Relaxed structures from a DFT study of a free-standing (112) film of 8 cation layers cut from tetragonal (P42/nmc) ZrO2; indexed on a 3.6 × 3.6 × 5.2 Å cell, with 3 × (O added as a peroxide) on each face per 37 Å² cell

They can include metastable forms, forms that only their symmetry keeps from distorting, and reference structures, such as a clean host or a free molecule. Many lattices were held, and may come from another functional. Learned potentials proposed many of the starting structures, and made any amorphous part.

A film (38 O and 16 Zr atoms), relaxed in r2SCAN+rVV10:
54
Lattice="5.0837 0 0 0 7.2749 0 0 0 30.2" pbc="T T F"
O 2.57 5.211 6.983
O 2.865 2.113 7.813
O 3.371 5.86 8.048
O 0.346 2.928 8.341
O 0.362 1.459 8.394
Zr 2.242 4.175 8.707
Zr 2.222 0.256 8.806
O 0.994 5.887 8.994
O 2.925 2.228 9.286
O 3.606 0.01 10.296
Zr 4.935 2.219 10.312
O 3.571 4.362 10.467
O 1.064 3.855 10.63
O 1.119 0.588 10.729
Zr 5.041 5.821 10.732
O 3.778 2.11 12.004
Zr 2.504 4.019 12.326
O 1.339 5.775 12.26
Zr 2.5 0.452 12.365
O 3.852 6.05 12.57
O 1.374 2.343 12.7
O 3.798 3.883 13.97
O 1.243 0.269 14.06
Zr 0.009 2.274 14.223
Zr 0.011 5.918 14.222
O 3.754 0.687 14.286
O 1.243 4.27 14.384
O 3.784 5.789 15.815
O 1.215 2.098 15.913
Zr 2.551 0.506 15.979
Zr 2.555 4.138 15.976
O 3.788 2.514 16.141
O 1.256 6.174 16.229
O 3.922 0.441 17.499
O 1.316 4.008 17.631
Zr 5.047 2.333 17.833
O 3.888 4.283 17.94
Zr 5.05 6.04 17.875
O 1.243 0.674 18.193
O 3.667 2.195 19.472
Zr 2.504 4.237 19.468
O 3.611 6.203 19.569
O 1.036 5.698 19.733
Zr 2.398 0.565 19.887
O 1.069 2.774 19.905
O 0.389 0.557 20.913
O 3.542 4.174 21.207
Zr 4.767 2.527 21.393
Zr 4.792 5.885 21.493
O 2.909 1.323 21.807
O 2.895 7.129 21.858
O 0.836 4.197 22.15
O 0.33 0.672 22.386
O 0.04 4.851 23.217

A film (38 O and 16 Zr atoms), relaxed in r2SCAN+rVV10:
54
Lattice="5.0837 0 0 0 7.2749 0 0 0 30.2" pbc="T T F"
O 2.486 1.583 6.994
O 2.206 5.762 7.826
O 1.696 2.24 8.063
O 4.713 5.115 8.408
O 4.725 6.584 8.355
Zr 2.823 0.549 8.716
Zr 2.855 3.906 8.816
O 4.078 2.257 8.996
O 2.145 5.876 9.299
O 1.473 3.655 10.309
Zr 0.132 5.875 10.329
O 1.494 0.729 10.478
O 4.003 0.236 10.637
Zr 0.033 2.196 10.735
O 3.955 4.233 10.73
O 1.289 5.752 12.026
Zr 2.573 0.393 12.338
O 3.732 2.153 12.257
Zr 2.576 4.095 12.367
O 1.224 2.42 12.582
O 3.707 5.983 12.681
O 1.271 0.251 13.984
O 3.843 3.922 14.053
Zr 5.059 2.27 14.23
Zr 5.067 5.923 14.207
O 3.809 0.635 14.343
O 1.318 4.327 14.318
O 1.22 2.1 15.883
O 3.81 5.793 15.857
Zr 2.553 0.501 15.993
Zr 2.562 4.155 15.97
O 3.779 2.505 16.147
O 1.264 6.175 16.217
O 3.91 0.445 17.521
O 1.313 4.006 17.619
Zr 5.044 2.335 17.833
O 3.888 4.275 17.943
Zr 5.045 6.037 17.863
O 1.245 0.675 18.175
O 3.666 2.196 19.47
Zr 2.503 4.232 19.466
O 3.616 6.193 19.564
O 1.04 5.697 19.722
Zr 2.405 0.556 19.871
O 1.066 2.771 19.893
O 0.391 0.553 20.901
O 3.542 4.17 21.204
Zr 4.766 2.522 21.386
Zr 4.797 5.88 21.483
O 2.907 1.316 21.793
O 2.895 7.122 21.844
O 0.84 4.19 22.137
O 0.33 0.664 22.374
O 0.049 4.846 23.206

A film (38 O and 16 Zr atoms), relaxed in r2SCAN+rVV10:
54
Lattice="5.0837 0 0 0 7.2749 0 0 0 30.2" pbc="T T F"
O 2.325 2.834 6.982
O 2.209 5.957 7.811
O 1.677 2.079 8.079
O 4.701 5.069 8.375
O 4.719 6.539 8.374
Zr 2.767 3.859 8.669
Zr 2.911 0.5 8.834
O 4.066 2.236 8.984
O 2.153 5.834 9.283
O 1.471 3.693 10.329
Zr 0.151 5.796 10.32
O 1.522 0.754 10.445
O 4.014 0.201 10.638
Zr 0.044 2.236 10.727
O 3.989 4.213 10.766
O 1.283 5.774 12.033
O 3.745 2.139 12.247
Zr 2.587 4.1 12.349
Zr 2.567 0.401 12.36
O 1.234 2.41 12.576
O 3.687 5.986 12.702
O 1.261 0.257 13.992
O 3.84 3.912 14.047
Zr 5.064 2.273 14.231
Zr 5.069 5.916 14.203
O 3.798 0.644 14.342
O 1.312 4.319 14.314
O 1.228 2.106 15.885
O 3.822 5.783 15.856
Zr 2.554 0.507 15.996
Zr 2.559 4.151 15.968
O 3.785 2.513 16.152
O 1.275 6.168 16.208
O 3.932 0.441 17.499
O 1.305 4.015 17.623
Zr 5.054 6.028 17.84
Zr 5.036 2.329 17.85
O 3.877 4.289 17.95
O 1.253 0.652 18.167
O 3.634 2.216 19.432
Zr 2.494 4.194 19.472
O 3.604 6.225 19.561
O 1.012 5.67 19.753
Zr 2.387 0.636 19.879
O 1.069 2.734 19.871
O 0.384 0.594 20.915
O 3.555 4.192 21.216
Zr 4.709 5.928 21.364
Zr 4.856 2.57 21.53
O 2.921 1.362 21.825
O 2.902 7.166 21.823
O 0.86 4.35 22.121
O 0.329 0.471 22.387
O 0.216 3.591 23.218
